Relaxed structures from a DFT study of SiH2(NHtBu)2 adsorbed on amorphous Si3N4 with 4.3 NH2 and 4.3 NH per nm²

They can include metastable forms and reference structures, such as a clean host or a free molecule. Learned potentials proposed many of the starting structures, and made any amorphous part.

A slab (C8H78N94Si63), relaxed in r2SCAN+rVV10 with the first 78 atoms held:
243
Lattice="14.8504 0 0 -0.2059 15.6823 0 0 0 33" pbc="T T F"
H 13.02 4.703 5
H 5.492 12.544 5
H 11.577 2.737 5.169
H 2.224 5.796 5.18
H 4.048 10.578 5.169
H 9.546 13.637 5.18
H 4.895 0.087 5.398
H 6.408 2.757 5.417
H 12.217 7.928 5.398
H 13.73 10.598 5.417
H 0.223 4.558 5.589
H 7.545 12.399 5.589
H 4.157 3.87 5.727
H 11.479 11.711 5.727
H 0.017 7.137 5.786
H 7.34 14.978 5.786
Si 12.192 3.86 5.898
Si 4.664 11.701 5.898
H 9.923 7.277 6.009
H 2.395 15.118 6.009
H 13.265 0.943 6.179
H 5.737 8.784 6.179
N 12.342 7.451 6.282
N 4.814 15.292 6.282
H 1.965 1.413 6.474
N 8.97 2.868 6.483
N 0.587 4.529 6.536
Si 2.178 5.07 6.478
H 9.287 9.254 6.474
N 1.441 10.709 6.483
N 7.909 12.37 6.536
Si 9.501 12.911 6.478
N 3.631 4.099 6.553
H 8.647 6.42 6.608
H 5.314 6.986 6.606
N 10.953 11.94 6.553
H 1.118 14.262 6.608
H 12.636 14.827 6.606
Si 7.124 2.7 6.714
N 10.98 4.927 6.706
Si 14.446 10.541 6.714
N 3.452 12.768 6.706
N 5.484 6.014 6.828
N 12.807 13.855 6.828
Si 10.975 6.671 6.867
Si 13.918 7.426 6.882
Si 3.447 14.512 6.867
Si 6.389 15.267 6.882
N 8.33 5.551 7.019
N 0.802 13.392 7.019
N 13.073 3.293 7.276
N 5.545 11.134 7.276
N 2.119 1.667 7.433
Si 9.514 4.366 7.401
N 9.441 9.508 7.433
Si 1.986 12.207 7.401
N 6.909 1.189 7.522
Si 13.011 1.568 7.501
N 14.232 9.03 7.522
Si 5.483 9.409 7.501
Si 4.238 5.205 7.707
Si 11.56 13.046 7.707
Si 14.318 4.451 7.774
Si 6.811 5.541 7.783
N 2.79 6.118 7.84
Si 6.79 12.292 7.774
Si 14.133 13.382 7.783
N 10.112 13.959 7.84
Si 9.845 1.893 7.914
N 6.641 3.792 7.904
Si 2.317 9.735 7.914
N 13.963 11.633 7.904
N 11.346 1.037 7.985
N 3.818 8.878 7.985
N 14.023 6.166 8.137
N 6.495 14.007 8.137
N 10.729 7.092 8.543
N 3.201 14.934 8.543
Si 3.139 1.027 8.628
N 14.389 1.171 8.559
Si 0.964 2.196 8.615
Si 10.46 8.866 8.629
N 6.86 9.008 8.557
Si 8.284 10.034 8.616
N 9.861 3.391 8.787
Si 2.9 7.545 8.837
N 2.332 11.233 8.788
Si 10.226 15.387 8.836
N 9.028 0.708 8.89
N 1.499 8.551 8.89
N 4.624 1.683 8.998
Si 5.543 3.095 9.039
N 0.449 3.793 8.996
N 11.945 9.524 8.996
Si 12.863 10.937 9.039
N 7.769 11.63 8.999
Si 7.382 1.082 9.216
Si 14.704 8.926 9.217
N 4.676 4.533 9.343
N 6.418 6.384 9.315
N 11.999 12.377 9.343
N 13.74 14.233 9.312
N 2.15 1.87 9.806
Si 13.797 6.343 9.822
N 9.469 9.707 9.811
Si 6.271 14.181 9.825
Si 14.516 0.035 9.894
Si 6.983 7.872 9.893
N 6.79 2.481 10.094
Si 11.02 6.259 10.099
N 14.105 10.323 10.098
Si 3.498 14.1 10.102
N 6.358 0.11 10.252
N 12.506 5.326 10.27
N 13.68 7.952 10.254
N 4.981 13.162 10.271
Si 10.184 3.417 10.45
Si 2.658 11.259 10.449
Si 5.716 5.369 10.51
N 3.514 7.369 10.457
Si 13.042 13.217 10.507
N 10.847 15.213 10.454
Si 4.929 1.014 10.614
Si 0.705 4.342 10.619
N 0.392 5.976 10.592
N 8.429 7.311 10.606
Si 12.251 8.855 10.614
Si 8.024 12.176 10.626
N 7.712 13.809 10.596
N 0.902 15.155 10.61
N 11.711 2.664 10.83
N 9.949 5.096 10.756
N 4.182 10.504 10.831
N 2.428 12.937 10.762
N 11.074 7.672 11.138
N 3.549 15.514 11.141
N 2.308 4.333 11.24
N 9.63 12.171 11.249
N 13.694 0.748 11.264
Si 11.943 0.95 11.271
Si 2.694 2.667 11.259
N 6.157 8.583 11.258
Si 4.408 8.788 11.271
Si 10.018 10.506 11.26
Si 12.738 3.983 11.397
N 7.158 4.75 11.372
Si 8.51 5.783 11.417
Si 5.212 11.82 11.402
N 14.489 12.604 11.362
Si 0.993 13.631 11.42
N 9.084 2.652 11.515
Si 7.446 3.067 11.54
Si 3.1 5.926 11.541
H 0.531 6.463 11.472
N 1.555 10.492 11.51
Si -0.078 10.923 11.536
Si 10.426 13.772 11.537
H 7.862 14.298 11.473
N 4.343 2.34 11.581
N 14.401 3.465 11.579
N 11.662 10.171 11.587
N 6.875 11.293 11.589
Si 2.145 0.121 11.837
Si 9.465 7.955 11.835
N 4.752 5.665 11.9
N 12.076 13.502 11.898
Si 14.698 1.884 12.224
H 9.498 2.072 12.236
Si 7.161 9.707 12.233
H 1.966 9.911 12.233
N 1.623 1.706 12.315
N 8.949 9.543 12.326
H 12.16 10.491 12.412
H 4.797 2.592 12.452
H 5.081 5.175 12.719
H 12.405 13.018 12.722
N 2.127 6.481 12.835
N 9.443 14.359 12.805
N 11.347 0.928 12.909
N 8.973 6.643 12.868
N 3.8 8.769 12.904
N 1.466 14.487 12.876
N 6.749 2.498 13.03
N 12.315 4.576 12.956
N 14.067 10.406 13.036
N 4.798 12.4 12.967
H 11.407 5.003 13.073
H 3.879 12.791 13.111
H 9.527 15.305 13.145
H 6.85 1.51 13.231
H 2.179 7.421 13.193
H 14.158 9.432 13.294
H 11.612 0.092 13.419
H 11.752 1.711 13.414
H 1.634 5.824 13.416
H 4.054 7.934 13.422
H 4.189 9.556 13.414
H 8.983 13.721 13.432
H 2.031 14.109 13.622
H 9.456 6.276 13.673
N 14.055 1.82 13.833
H 7.045 3.021 13.844
H 12.564 4.005 13.752
H 12.944 7.404 13.753
N 6.532 9.578 13.837
H 14.342 10.973 13.828
H 5.105 11.852 13.759
H 10.808 11.553 13.928
H 6.291 8.624 14.079
H 13.924 0.874 14.17
H 12.049 8.88 14.2
H 11.28 7.29 14.262
H 8.328 11.916 14.338
C 12.212 7.829 14.444
H 14.654 2.297 14.497
H 9.358 9.663 14.569
H 7.159 9.918 14.558
C 11.001 11.713 14.992
H 11.211 12.776 15.141
H 11.882 11.132 15.274
C 8.559 12.079 15.396
H 13.639 5.744 15.515
H -0.082 8.036 15.456
N 9.507 9.841 15.562
H 8.728 13.148 15.556
H 9.315 7.357 15.782
C 9.787 11.262 15.812
C 12.667 7.658 15.889
H 13.835 9.481 15.906
H 11.95 5.619 16.034
H 7.688 11.781 15.983
C 13.977 8.418 16.108
C 12.883 6.169 16.18
Si 9.966 8.484 16.503
N 11.642 8.208 16.786
H 14.317 8.313 17.142
H 13.206 6.024 17.215
C 10.06 11.489 17.296
H 10.241 12.549 17.481
H 10.944 10.935 17.62
H 11.912 8.135 17.758
H 9.43 8.59 17.883
H 9.21 11.173 17.902

A slab (C8H78N94Si63), relaxed in r2SCAN+rVV10 with the first 78 atoms held:
243
Lattice="14.8504 0 0 -0.2059 15.6823 0 0 0 33" pbc="T T F"
H 13.02 4.703 5
H 5.492 12.544 5
H 11.577 2.737 5.169
H 2.224 5.796 5.18
H 4.048 10.578 5.169
H 9.546 13.637 5.18
H 4.895 0.087 5.398
H 6.408 2.757 5.417
H 12.217 7.928 5.398
H 13.73 10.598 5.417
H 0.223 4.558 5.589
H 7.545 12.399 5.589
H 4.157 3.87 5.727
H 11.479 11.711 5.727
H 0.017 7.137 5.786
H 7.34 14.978 5.786
Si 12.192 3.86 5.898
Si 4.664 11.701 5.898
H 9.923 7.277 6.009
H 2.395 15.118 6.009
H 13.265 0.943 6.179
H 5.737 8.784 6.179
N 12.342 7.451 6.282
N 4.814 15.292 6.282
H 1.965 1.413 6.474
N 8.97 2.868 6.483
N 0.587 4.529 6.536
Si 2.178 5.07 6.478
H 9.287 9.254 6.474
N 1.441 10.709 6.483
N 7.909 12.37 6.536
Si 9.501 12.911 6.478
N 3.631 4.099 6.553
H 8.647 6.42 6.608
H 5.314 6.986 6.606
N 10.953 11.94 6.553
H 1.118 14.262 6.608
H 12.636 14.827 6.606
Si 7.124 2.7 6.714
N 10.98 4.927 6.706
Si 14.446 10.541 6.714
N 3.452 12.768 6.706
N 5.484 6.014 6.828
N 12.807 13.855 6.828
Si 10.975 6.671 6.867
Si 13.918 7.426 6.882
Si 3.447 14.512 6.867
Si 6.389 15.267 6.882
N 8.33 5.551 7.019
N 0.802 13.392 7.019
N 13.073 3.293 7.276
N 5.545 11.134 7.276
N 2.119 1.667 7.433
Si 9.514 4.366 7.401
N 9.441 9.508 7.433
Si 1.986 12.207 7.401
N 6.909 1.189 7.522
Si 13.011 1.568 7.501
N 14.232 9.03 7.522
Si 5.483 9.409 7.501
Si 4.238 5.205 7.707
Si 11.56 13.046 7.707
Si 14.318 4.451 7.774
Si 6.811 5.541 7.783
N 2.79 6.118 7.84
Si 6.79 12.292 7.774
Si 14.133 13.382 7.783
N 10.112 13.959 7.84
Si 9.845 1.893 7.914
N 6.641 3.792 7.904
Si 2.317 9.735 7.914
N 13.963 11.633 7.904
N 11.346 1.037 7.985
N 3.818 8.878 7.985
N 14.023 6.166 8.137
N 6.495 14.007 8.137
N 10.729 7.092 8.543
N 3.201 14.934 8.543
Si 3.139 1.027 8.629
N 14.39 1.172 8.556
Si 0.964 2.198 8.616
Si 10.461 8.868 8.628
N 6.86 9.008 8.56
Si 8.284 10.033 8.616
N 9.86 3.391 8.787
Si 2.904 7.546 8.838
N 2.33 11.232 8.789
Si 10.222 15.385 8.836
N 9.028 0.71 8.892
N 1.5 8.551 8.893
N 4.624 1.683 8.998
Si 5.542 3.097 9.039
N 0.445 3.793 9.002
N 11.945 9.525 8.996
Si 12.862 10.937 9.038
N 7.771 11.631 8.996
Si 7.381 1.085 9.216
Si 14.704 8.925 9.217
N 4.678 4.535 9.343
N 6.424 6.384 9.317
N 11.999 12.377 9.341
N 13.738 14.232 9.309
N 2.151 1.871 9.808
Si 13.799 6.342 9.825
N 9.47 9.705 9.808
Si 6.272 14.186 9.822
Si 14.514 0.034 9.888
Si 6.985 7.873 9.898
N 6.787 2.483 10.097
Si 11.021 6.261 10.102
N 14.101 10.32 10.101
Si 3.498 14.102 10.1
N 13.678 7.951 10.248
N 6.359 0.112 10.255
N 12.509 5.326 10.283
N 4.983 13.168 10.27
Si 10.181 3.416 10.449
Si 5.721 5.369 10.511
N 3.527 7.373 10.453
Si 2.655 11.261 10.451
Si 13.043 13.216 10.505
N 10.836 15.204 10.456
Si 4.928 1.016 10.616
Si 0.705 4.341 10.628
N 0.388 5.973 10.602
N 8.425 7.309 10.623
Si 12.253 8.858 10.614
Si 8.027 12.181 10.619
N 7.719 13.817 10.59
N 0.899 15.157 10.61
N 11.708 2.655 10.823
N 9.954 5.094 10.76
N 4.183 10.509 10.826
N 2.429 12.94 10.756
N 11.076 7.674 11.142
N 3.548 15.515 11.14
N 2.308 4.332 11.247
N 9.631 12.167 11.237
N 13.683 0.743 11.252
Si 11.934 0.938 11.263
Si 2.692 2.668 11.264
N 6.161 8.591 11.264
Si 4.411 8.793 11.271
Si 10.012 10.501 11.262
Si 12.737 3.968 11.388
N 7.165 4.753 11.378
Si 8.519 5.783 11.429
Si 5.21 11.826 11.397
N 14.491 12.604 11.354
Si 0.993 13.63 11.416
N 9.084 2.655 11.519
Si 7.446 3.07 11.543
Si 3.104 5.931 11.545
H 0.524 6.468 11.477
N 1.553 10.506 11.522
Si -0.086 10.922 11.539
Si 10.426 13.757 11.541
H 7.846 14.303 11.47
N 4.339 2.336 11.587
N 14.399 3.457 11.589
N 11.658 10.174 11.587
N 6.873 11.307 11.581
Si 2.144 0.12 11.836
Si 9.466 7.959 11.844
N 4.755 5.659 11.896
N 12.078 13.501 11.896
Si 14.693 1.865 12.218
H 9.496 2.051 12.222
Si 7.166 9.723 12.224
H 1.962 9.907 12.232
N 1.618 1.703 12.316
N 8.939 9.544 12.315
H 4.802 2.611 12.446
H 12.136 10.484 12.428
H 5.088 5.191 12.726
H 12.411 13.011 12.715
N 2.163 6.513 12.833
N 11.319 0.913 12.893
N 9.004 6.637 12.883
N 3.801 8.793 12.899
N 9.475 14.295 12.856
N 1.466 14.484 12.873
N 6.745 2.502 13.031
N 12.287 4.526 12.967
H 11.366 4.944 13.021
N 14.042 10.396 13.028
N 4.788 12.415 12.959
H 2.15 7.487 13.094
H 3.866 12.81 13.078
H 6.821 1.511 13.226
H 14.042 9.397 13.202
H 9.451 15.247 13.18
H 11.533 0.061 13.4
H 11.727 1.677 13.424
H 1.549 5.935 13.39
H 3.999 7.951 13.429
H 4.206 9.57 13.411
H 8.895 13.65 13.367
H 13.791 7.393 13.486
H 9.581 6.261 13.622
H 2.032 14.105 13.618
H 12.399 3.843 13.708
H 5.049 11.838 13.747
N 14.045 1.734 13.823
H 7.055 3.013 13.848
N 6.526 9.653 13.833
H 14.426 10.855 13.845
H 11.525 8.336 13.982
H 13.801 0.778 14.054
H 6.352 8.709 14.154
H 14.29 5.049 14.301
H 14.689 2.058 14.534
H 7.136 10.1 14.507
H 1.325 3.416 14.567
N -0.054 5.649 14.947
Si 14.339 7.294 14.87
H 2.519 4.636 14.968
H 11.759 5.998 14.985
H 0.678 8.18 15.008
H 10.089 8.654 14.965
C 11.181 8.701 14.954
H 11.48 9.749 15.038
C 1.719 4.02 15.386
H 10.29 6.329 15.924
C 11.38 6.409 15.925
C 0.637 4.909 16.013
H 2.155 3.348 16.129
H 13.926 3.398 16.112
C 11.798 7.869 16.084
N 13.27 7.948 16.051
H 2.027 6.519 16.438
H 13.607 8.794 16.49
H 11.772 5.802 16.742
C 14.479 4.055 16.788
C 1.305 5.894 16.968
H 13.758 4.699 17.294
H 0.565 6.542 17.446
C 11.323 8.397 17.434
H 0.128 3.436 17.538
H 10.235 8.348 17.506
H 11.619 9.442 17.565
H 1.836 5.349 17.75
H 11.755 7.812 18.248

A slab (C8H78N94Si63), relaxed in r2SCAN+rVV10 with the first 78 atoms held:
243
Lattice="14.8504 0 0 -0.2059 15.6823 0 0 0 33" pbc="T T F"
H 13.02 4.703 5
H 5.492 12.544 5
H 11.577 2.737 5.169
H 2.224 5.796 5.18
H 4.048 10.578 5.169
H 9.546 13.637 5.18
H 4.895 0.087 5.398
H 6.408 2.757 5.417
H 12.217 7.928 5.398
H 13.73 10.598 5.417
H 0.223 4.558 5.589
H 7.545 12.399 5.589
H 4.157 3.87 5.727
H 11.479 11.711 5.727
H 0.017 7.137 5.786
H 7.34 14.978 5.786
Si 12.192 3.86 5.898
Si 4.664 11.701 5.898
H 9.923 7.277 6.009
H 2.395 15.118 6.009
H 13.265 0.943 6.179
H 5.737 8.784 6.179
N 12.342 7.451 6.282
N 4.814 15.292 6.282
H 1.965 1.413 6.474
N 8.97 2.868 6.483
N 0.587 4.529 6.536
Si 2.178 5.07 6.478
H 9.287 9.254 6.474
N 1.441 10.709 6.483
N 7.909 12.37 6.536
Si 9.501 12.911 6.478
N 3.631 4.099 6.553
H 8.647 6.42 6.608
H 5.314 6.986 6.606
N 10.953 11.94 6.553
H 1.118 14.262 6.608
H 12.636 14.827 6.606
Si 7.124 2.7 6.714
N 10.98 4.927 6.706
Si 14.446 10.541 6.714
N 3.452 12.768 6.706
N 5.484 6.014 6.828
N 12.807 13.855 6.828
Si 10.975 6.671 6.867
Si 13.918 7.426 6.882
Si 3.447 14.512 6.867
Si 6.389 15.267 6.882
N 8.33 5.551 7.019
N 0.802 13.392 7.019
N 13.073 3.293 7.276
N 5.545 11.134 7.276
N 2.119 1.667 7.433
Si 9.514 4.366 7.401
N 9.441 9.508 7.433
Si 1.986 12.207 7.401
N 6.909 1.189 7.522
Si 13.011 1.568 7.501
N 14.232 9.03 7.522
Si 5.483 9.409 7.501
Si 4.238 5.205 7.707
Si 11.56 13.046 7.707
Si 14.318 4.451 7.774
Si 6.811 5.541 7.783
N 2.79 6.118 7.84
Si 6.79 12.292 7.774
Si 14.133 13.382 7.783
N 10.112 13.959 7.84
Si 9.845 1.893 7.914
N 6.641 3.792 7.904
Si 2.317 9.735 7.914
N 13.963 11.633 7.904
N 11.346 1.037 7.985
N 3.818 8.878 7.985
N 14.023 6.166 8.137
N 6.495 14.007 8.137
N 10.729 7.092 8.543
N 3.201 14.934 8.543
Si 3.14 1.027 8.628
N 14.389 1.171 8.559
Si 0.964 2.196 8.616
Si 10.461 8.867 8.629
N 6.86 9.009 8.557
Si 8.285 10.035 8.616
N 9.857 3.392 8.787
Si 2.901 7.545 8.838
N 2.335 11.233 8.787
Si 10.223 15.386 8.837
N 9.028 0.71 8.893
N 1.499 8.551 8.89
N 4.625 1.683 8.998
Si 5.543 3.096 9.04
N 0.446 3.791 8.999
N 11.945 9.526 8.998
Si 12.864 10.937 9.04
N 7.771 11.632 8.998
Si 7.381 1.085 9.217
Si 14.704 8.927 9.217
N 4.676 4.534 9.344
N 6.415 6.385 9.313
N 12.001 12.377 9.343
N 13.739 14.233 9.312
N 2.151 1.87 9.807
Si 13.799 6.345 9.823
N 9.47 9.708 9.81
Si 6.273 14.185 9.823
Si 14.515 0.035 9.894
Si 6.984 7.871 9.89
N 6.788 2.483 10.098
Si 11.021 6.26 10.103
N 14.108 10.324 10.097
Si 3.498 14.102 10.101
N 6.359 0.112 10.255
N 12.511 5.327 10.279
N 13.68 7.953 10.252
N 4.983 13.167 10.27
Si 10.179 3.416 10.447
Si 2.66 11.259 10.449
Si 5.72 5.369 10.511
N 3.516 7.37 10.457
Si 13.046 13.214 10.507
N 10.838 15.209 10.458
Si 4.929 1.016 10.616
Si 0.704 4.345 10.621
N 0.396 5.98 10.59
N 8.427 7.307 10.6
Si 12.251 8.856 10.615
Si 8.028 12.181 10.622
N 7.718 13.816 10.594
N 0.901 15.156 10.611
N 11.707 2.655 10.814
N 9.955 5.093 10.764
N 4.186 10.506 10.833
N 2.43 12.938 10.759
N 11.073 7.676 11.133
N 3.548 15.516 11.141
N 2.307 4.332 11.24
N 9.633 12.171 11.245
N 13.691 0.752 11.263
Si 11.939 0.944 11.268
Si 2.692 2.667 11.26
N 6.16 8.585 11.258
Si 4.409 8.788 11.272
Si 10.019 10.507 11.26
Si 12.731 3.971 11.386
N 7.165 4.756 11.376
Si 8.52 5.788 11.433
Si 5.212 11.826 11.4
N 14.493 12.601 11.36
Si 0.994 13.63 11.419
N 9.085 2.658 11.523
Si 7.446 3.073 11.544
Si 3.103 5.926 11.543
H 0.532 6.471 11.467
N 1.558 10.493 11.509
Si -0.077 10.918 11.537
Si 10.43 13.764 11.544
H 7.852 14.302 11.474
N 4.34 2.338 11.585
N 14.396 3.476 11.589
N 11.664 10.176 11.587
N 6.875 11.304 11.584
Si 2.143 0.122 11.837
Si 9.461 7.959 11.823
N 4.754 5.662 11.898
N 12.082 13.506 11.897
Si 14.695 1.887 12.224
H 9.493 2.047 12.221
Si 7.161 9.717 12.22
H 1.969 9.911 12.231
N 1.618 1.707 12.313
N 8.943 9.545 12.318
H 4.8 2.607 12.448
H 12.138 10.455 12.441
H 5.086 5.184 12.723
H 12.421 13.033 12.722
N 2.142 6.472 12.846
N 9.466 14.313 12.846
N 11.337 0.919 12.903
N 8.994 6.656 12.873
N 3.798 8.763 12.902
N 1.466 14.487 12.874
N 6.746 2.508 13.034
N 12.239 4.49 12.97
H 11.241 4.659 13.043
N 14.073 10.396 13.031
N 4.79 12.421 12.959
H 3.878 12.838 13.071
H 6.826 1.517 13.229
H 2.15 7.421 13.183
H 9.498 15.256 13.198
H 14.098 9.412 13.271
H 11.585 0.072 13.405
H 11.752 1.688 13.42
H 1.594 5.826 13.389
H 4.033 7.917 13.41
H 4.212 9.533 13.42
H 8.945 13.661 13.409
H 9.581 6.338 13.636
H 2.026 14.11 13.625
H 12.53 3.843 13.696
N 14.049 1.821 13.834
H 7.068 3.018 13.848
N 6.506 9.63 13.819
H 14.37 10.934 13.835
H 5.033 11.843 13.752
H 12.523 8.239 13.914
H 6.37 8.679 14.141
H 13.914 0.872 14.166
H 11.268 11.688 14.183
H 14.653 2.289 14.5
H 11.785 6.02 14.533
H 9.836 9.3 14.496
H 7.071 10.111 14.508
H 8.842 11.347 14.666
H 10.237 4.084 15.077
N 11.266 6.568 15.217
Si 11.772 8.21 15.199
C 11.494 11.594 15.248
N 10.47 9.327 15.292
H 12.502 11.188 15.35
H 8.924 5.212 15.459
C 9.078 11.265 15.731
H 11.475 12.594 15.692
C 9.808 4.712 15.863
C 10.471 10.664 15.913
H 12.511 4.382 16.214
H 8.329 10.634 16.217
H 9.025 12.262 16.173
H 12.718 8.593 16.288
C 10.828 5.745 16.354
H 9.494 4.057 16.679
C 12.033 5.02 16.963
H 9.339 7.19 16.973
H 12.773 5.744 17.312
C 10.174 6.636 17.405
C 10.77 10.55 17.408
H 11.765 10.14 17.585
H 11.737 4.391 17.806
H 10.888 7.36 17.806
H 10.039 9.898 17.889
H 10.723 11.534 17.879
H 9.808 6.03 18.236

A slab (C8H78N94Si63), relaxed in r2SCAN+rVV10 with the first 78 atoms held:
243
Lattice="14.8504 0 0 -0.2059 15.6823 0 0 0 33" pbc="T T F"
H 13.02 4.703 5
H 5.492 12.544 5
H 11.577 2.737 5.169
H 2.224 5.796 5.18
H 4.048 10.578 5.169
H 9.546 13.637 5.18
H 4.895 0.087 5.398
H 6.408 2.757 5.417
H 12.217 7.928 5.398
H 13.73 10.598 5.417
H 0.223 4.558 5.589
H 7.545 12.399 5.589
H 4.157 3.87 5.727
H 11.479 11.711 5.727
H 0.017 7.137 5.786
H 7.34 14.978 5.786
Si 12.192 3.86 5.898
Si 4.664 11.701 5.898
H 9.923 7.277 6.009
H 2.395 15.118 6.009
H 13.265 0.943 6.179
H 5.737 8.784 6.179
N 12.342 7.451 6.282
N 4.814 15.292 6.282
H 1.965 1.413 6.474
N 8.97 2.868 6.483
N 0.587 4.529 6.536
Si 2.178 5.07 6.478
H 9.287 9.254 6.474
N 1.441 10.709 6.483
N 7.909 12.37 6.536
Si 9.501 12.911 6.478
N 3.631 4.099 6.553
H 8.647 6.42 6.608
H 5.314 6.986 6.606
N 10.953 11.94 6.553
H 1.118 14.262 6.608
H 12.636 14.827 6.606
Si 7.124 2.7 6.714
N 10.98 4.927 6.706
Si 14.446 10.541 6.714
N 3.452 12.768 6.706
N 5.484 6.014 6.828
N 12.807 13.855 6.828
Si 10.975 6.671 6.867
Si 13.918 7.426 6.882
Si 3.447 14.512 6.867
Si 6.389 15.267 6.882
N 8.33 5.551 7.019
N 0.802 13.392 7.019
N 13.073 3.293 7.276
N 5.545 11.134 7.276
N 2.119 1.667 7.433
Si 9.514 4.366 7.401
N 9.441 9.508 7.433
Si 1.986 12.207 7.401
N 6.909 1.189 7.522
Si 13.011 1.568 7.501
N 14.232 9.03 7.522
Si 5.483 9.409 7.501
Si 4.238 5.205 7.707
Si 11.56 13.046 7.707
Si 14.318 4.451 7.774
Si 6.811 5.541 7.783
N 2.79 6.118 7.84
Si 6.79 12.292 7.774
Si 14.133 13.382 7.783
N 10.112 13.959 7.84
Si 9.845 1.893 7.914
N 6.641 3.792 7.904
Si 2.317 9.735 7.914
N 13.963 11.633 7.904
N 11.346 1.037 7.985
N 3.818 8.878 7.985
N 14.023 6.166 8.137
N 6.495 14.007 8.137
N 10.729 7.092 8.543
N 3.201 14.934 8.543
Si 3.139 1.026 8.629
N 14.388 1.173 8.562
Si 0.964 2.196 8.616
Si 10.451 8.86 8.639
N 6.855 9.005 8.559
Si 8.277 10.03 8.611
N 9.86 3.392 8.788
Si 2.896 7.545 8.84
N 2.327 11.233 8.788
Si 10.225 15.386 8.838
N 9.028 0.708 8.89
N 1.493 8.559 8.898
N 4.625 1.681 9
Si 5.543 3.094 9.04
N 0.45 3.794 8.997
N 11.927 9.538 8.996
Si 12.844 10.938 9.011
N 7.768 11.628 8.994
Si 7.383 1.084 9.216
Si 14.687 8.914 9.22
N 4.678 4.533 9.343
N 6.422 6.382 9.316
N 11.998 12.381 9.341
N 13.745 14.234 9.303
N 2.149 1.865 9.807
Si 13.799 6.332 9.82
N 9.445 9.692 9.813
Si 6.277 14.182 9.824
Si 14.518 0.033 9.894
Si 6.984 7.869 9.898
N 6.792 2.481 10.094
Si 11.034 6.289 10.113
N 13.999 10.285 10.149
Si 3.503 14.101 10.1
N 13.669 7.934 10.229
N 6.362 0.109 10.256
N 12.507 5.328 10.281
N 4.987 13.164 10.27
Si 10.193 3.429 10.447
Si 5.722 5.365 10.511
N 3.509 7.365 10.457
Si 2.658 11.261 10.451
Si 13.073 13.2 10.491
N 10.843 15.205 10.456
Si 4.93 1.011 10.617
Si 0.708 4.337 10.623
N 0.396 5.973 10.599
N 8.424 7.304 10.623
Si 12.305 8.921 10.635
Si 8.025 12.171 10.618
N 7.723 13.809 10.591
N 0.902 15.146 10.61
N 11.715 2.662 10.825
N 9.966 5.109 10.76
N 4.183 10.501 10.824
N 2.439 12.937 10.758
N 11.083 7.726 11.138
N 3.55 15.511 11.142
N 2.311 4.322 11.239
N 9.633 12.151 11.236
N 13.689 0.736 11.268
Si 11.938 0.948 11.269
Si 2.693 2.658 11.263
N 6.151 8.578 11.262
Si 4.402 8.783 11.27
Si 9.981 10.474 11.273
N 14.511 12.569 11.318
Si 12.74 3.98 11.4
N 7.166 4.75 11.376
Si 8.522 5.777 11.426
Si 5.21 11.819 11.396
Si 0.998 13.616 11.414
N 9.093 2.664 11.514
Si 7.452 3.067 11.54
Si 3.102 5.917 11.546
H 0.488 6.465 11.479
N 1.558 10.507 11.516
Si 10.435 13.744 11.524
H 7.859 14.296 11.47
N 4.343 2.333 11.586
N 14.403 3.457 11.579
Si -0.086 10.879 11.568
N 6.873 11.295 11.58
N 11.625 10.154 11.706
Si 2.143 0.11 11.84
Si 9.465 7.95 11.844
N 4.754 5.659 11.894
H 12.087 11.046 11.857
N 12.081 13.403 11.865
H 1.944 9.792 12.124
Si 14.697 1.875 12.226
H 9.51 2.084 12.234
Si 7.149 9.709 12.228
N 1.622 1.695 12.316
N 8.923 9.526 12.332
H 4.802 2.6 12.45
H 5.09 5.201 12.729
H 12.471 13.226 12.778
N 9.492 14.32 12.823
N 11.334 0.932 12.904
N 2.177 6.436 12.888
N 9.005 6.629 12.882
N 3.759 8.769 12.883
N 1.458 14.473 12.872
N 6.755 2.493 13.027
N 12.32 4.556 12.962
N 14.232 10.152 13.016
N 4.789 12.41 12.958
H 11.421 4.997 13.091
H 2.051 7.402 13.141
H 3.872 12.818 13.07
H 9.501 15.281 13.127
H 6.844 1.502 13.221
H 1.521 5.805 13.317
H 11.563 0.093 13.426
H 11.748 1.708 13.413
H 3.936 7.921 13.41
H 4.148 9.541 13.414
H 13.289 10.085 13.369
H 8.954 13.693 13.396
H 9.567 6.25 13.63
H 1.999 14.095 13.635
H 5.024 11.814 13.741
N 14.053 1.811 13.833
H 7.056 3.007 13.845
H 12.584 3.993 13.758
H 11.687 7.552 13.797
N 6.482 9.629 13.822
H 0.037 10.167 13.784
H 6.296 8.683 14.132
H 11.249 9.895 14.124
H 13.921 0.865 14.171
H 14.65 2.288 14.499
H 7.062 10.079 14.518
H 9.421 11.954 14.526
H 13.252 7.767 14.561
H 11.93 12.351 14.557
C 12.2 7.556 14.762
N 11.677 9.915 15.045
H 9.536 8.287 15.121
H 12.126 6.554 15.191
H 7.8 12.205 15.185
C 8.795 11.814 15.412
H 10.094 14.242 15.537
H 8.731 10.739 15.59
C 11.606 8.602 15.706
Si 11.883 11.457 15.75
C 10.149 8.249 16.026
H 8.451 14.444 16.175
C 9.442 14.03 16.387
H 10.072 7.244 16.452
H 13.156 11.548 16.508
C 9.374 12.518 16.638
H 9.742 8.96 16.749
H 13.46 8.893 16.795
N 10.716 11.984 16.903
C 12.418 8.638 16.997
H 9.843 14.543 17.264
H 12.39 7.659 17.479
H 12.011 9.368 17.702
H 7.477 12.632 17.694
C 8.484 12.238 17.849
H 11.095 12.334 17.773
H 8.418 11.164 18.03
H 8.896 12.71 18.745
